Relaxed structures from a DFT study of these cases:
- solid Sn(C6H10NS2)2(C4H9)2 (C6H10NS2 has SMILES S=C([S-])N1CCCCC1, C4H9 has SMILES [CH2-]CCC); molecular crystal, 2 formula units per primitive cell
- gaseous Sn(C6H10NS2)2(C4H9)2 (C6H10NS2 has SMILES S=C([S-])N1CCCCC1, C4H9 has SMILES [CH2-]CCC); 2 formula units per primitive cell

They can include metastable forms, forms that only their symmetry keeps from distorting, and reference structures, such as a clean host or a free molecule. Many lattices were held, and may come from another functional.

The crystal (Sn(C6H10NS2)2(C4H9)2), relaxed in rev-vdW-DF2 with the lattice free:
{"group": "C2/c", "cell": {"a": 19.835, "b": 6.741, "c": 19.701, "beta": 100.72}, "sites": [["C", "8f", 0.0454, 0.1331, 0.1096], ["C", "8f", 0.0853, 0.1527, 0.5485], ["C", "8f", 0.0905, 0.1814, 0.0018], ["C", "8f", 0.1039, 0.3488, 0.2939], ["C", "8f", 0.1138, 0.4274, 0.7937], ["C", "8f", 0.1633, 0.1753, 0.5601], ["C", "8f", 0.1686, 0.1687, 0.01], ["C", "8f", 0.189, 0.3676, 0.8182], ["C", "8f", 0.1925, 0.0474, 0.5082], ["C", "8f", 0.1996, 0.1432, 0.8162], ["H", "8f", 0.062, 0.2032, 0.4959], ["H", "8f", 0.0631, 0.2409, 0.5855], ["H", "8f", 0.066, 0.1235, 0.9506], ["H", "8f", 0.0728, 0.3342, 0.0066], ["H", "8f", 0.0817, 0.3551, 0.827], ["H", "8f", 0.0964, 0.3681, 0.7411], ["H", "8f", 0.1141, 0.2861, 0.3466], ["H", "8f", 0.1361, 0.2727, 0.2621], ["H", "8f", 0.1692, 0.0657, 0.8495], ["H", "8f", 0.175, 0.108, 0.4556], ["H", "8f", 0.1759, 0.3334, 0.555], ["H", "8f", 0.1826, 0.086, 0.7633], ["H", "8f", 0.1847, 0.2553, 0.9682], ["H", "8f", 0.1854, 0.1304, 0.6136], ["H", "8f", 0.1921, 0.2387, 0.0595], ["H", "8f", 0.2068, 0.4246, 0.8712], ["H", "8f", 0.2209, 0.4423, 0.7854], ["H", "8f", 0.246, 0.3984, 0.1667], ["H", "8f", 0.2491, 0.0549, 0.5183], ["N", "8f", 0.0677, 0.0574, 0.0545], ["S", "8f", 0.0251, 0.0317, 0.6713], ["S", "8f", 0.0351, 0.3822, 0.1201], ["Sn", "4e", 0, 0.2546, 0.25]]}

A free molecule (20 C, 38 H, 2 N, 4 S and 1 Sn atoms), relaxed in rev-vdW-DF2:
65
pbc="F F F"
H 4.39 2.367 -2.619
H 3.89 3.313 -4.041
H 3.649 1.55 -4.012
H 3.855 -4.019 -0.851
H 4.206 -4.934 0.634
H 4.611 -3.204 0.537
H -1.769 -2.476 -4.268
H -3.437 -2.173 -4.843
H -5.092 -1.37 -3.315
H -4.668 -1.073 -1.608
H -0.533 2.496 5.682
H -1.538 2.316 4.219
H 2.628 2.304 3.906
H 1.853 2.49 5.509
H 2.213 3.586 -2.183
H 1.475 2.77 -3.567
H 1.752 -4.381 0.514
H 2.503 -3.567 1.893
H -2.552 -4.419 -2.936
H -3.038 -4.636 -4.631
H -6.039 -3.177 -1.867
H -4.42 -3.514 -1.215
H -0.846 4.569 3.431
H -1.548 4.696 5.059
H 1.843 4.561 3.235
H 2.774 4.689 4.742
H -4.931 -5.167 -3.011
H -5.335 -3.861 -4.137
H 0.7 4.789 6.087
H 0.61 6.032 4.828
H 1.85 0.549 -2.461
H 2.593 1.369 -1.072
H 2.711 -1.462 0.542
H 1.959 -2.281 -0.843
H -0.338 1.728 -2.004
H 0.414 2.565 -0.6
H 0.599 -1.78 1.894
H -0.163 -2.615 0.494
S -0.472 -1.437 -2.446
S 1.86 1.159 1.862
S -2.573 -0.442 -0.568
S -1.116 1.181 2.12
C -2.116 -1.265 -2.038
C 0.465 1.596 2.733
N -3.101 -1.754 -2.826
N 0.537 2.268 3.905
C 3.616 2.463 -3.397
C 3.864 -3.961 0.25
C -2.83 -2.576 -4.01
C -4.518 -1.756 -2.452
C -0.633 2.787 4.619
C 1.8 2.782 4.444
C 2.234 2.652 -2.772
C 2.481 -3.596 0.789
C -3.217 -4.03 -3.728
C -4.965 -3.182 -2.117
C -0.683 4.313 4.493
C 1.835 4.307 4.31
C -4.68 -4.13 -3.286
C 0.621 4.943 4.994
C 1.832 1.481 -1.867
C 1.982 -2.245 0.262
C 0.456 1.671 -1.243
C 0.602 -1.883 0.798
Sn -0.115 0.023 0.048

A free molecule (20 C, 38 H, 2 N, 4 S and 1 Sn atoms), relaxed in rev-vdW-DF2:
65
pbc="F F F"
H 4.39 -0.351 0.963
H 4.758 -1.681 -0.159
H 4.83 -1.953 1.598
H -2.983 2.673 -3.073
H -4.473 2.153 -2.249
H -3.335 0.94 -2.883
H -3.278 -4.386 -0.974
H -2.69 -5.133 -2.49
H -1.239 -3.906 -3.935
H -0.74 -2.247 -3.51
H 2.857 4.81 0.988
H 2.64 3.309 0.05
H 1.569 3.431 4.086
H 2.248 4.886 3.295
H 2.275 -1.292 -0.006
H 2.689 -2.903 0.585
H -1.599 1.67 -1.224
H -2.689 2.903 -0.586
H -4.688 -2.804 -2.267
H -5.094 -4.469 -2.736
H -2.458 -2.247 -5.361
H -3.05 -1.419 -3.905
H 4.462 2.208 1.333
H 5.072 3.708 0.6
H 3.77 2.291 3.94
H 3.967 3.839 4.789
H -4.835 -2.936 -4.754
H -3.706 -4.3 -4.777
H 4.825 4.926 2.738
H 5.778 3.463 3.036
H 2.602 -2.122 2.934
H 2.308 -0.462 2.418
H -4.298 1.173 0.156
H -3.324 -0.106 -0.566
H 0.204 -1.796 3.167
H 0.377 -2.763 1.674
H -3.041 0.21 2.001
H -2.199 1.745 1.644
S -2.314 -2.625 0.469
S 0.312 1.506 3.178
S -0.512 -1.12 -1.376
S 1.103 1.45 0.3
C -1.657 -2.405 -1.084
C 1.213 2.157 1.892
N -2 -3.198 -2.126
N 2.037 3.218 2.059
C 4.275 -1.435 0.799
C -3.403 1.923 -2.387
C -3.067 -4.2 -2.033
C -1.585 -2.945 -3.509
C 2.95 3.708 1.022
C 2.328 3.786 3.379
C 2.799 -1.825 0.806
C -2.664 1.9 -1.051
C -4.305 -3.702 -2.785
C -2.77 -2.405 -4.316
C 4.388 3.31 1.368
C 3.743 3.388 3.809
C -3.961 -3.367 -4.24
C 4.773 3.821 2.76
C 2.12 -1.515 2.141
C -3.255 0.881 -0.075
C 0.624 -1.802 2.149
C -2.481 0.765 1.232
Sn -0.594 -0.332 1.081
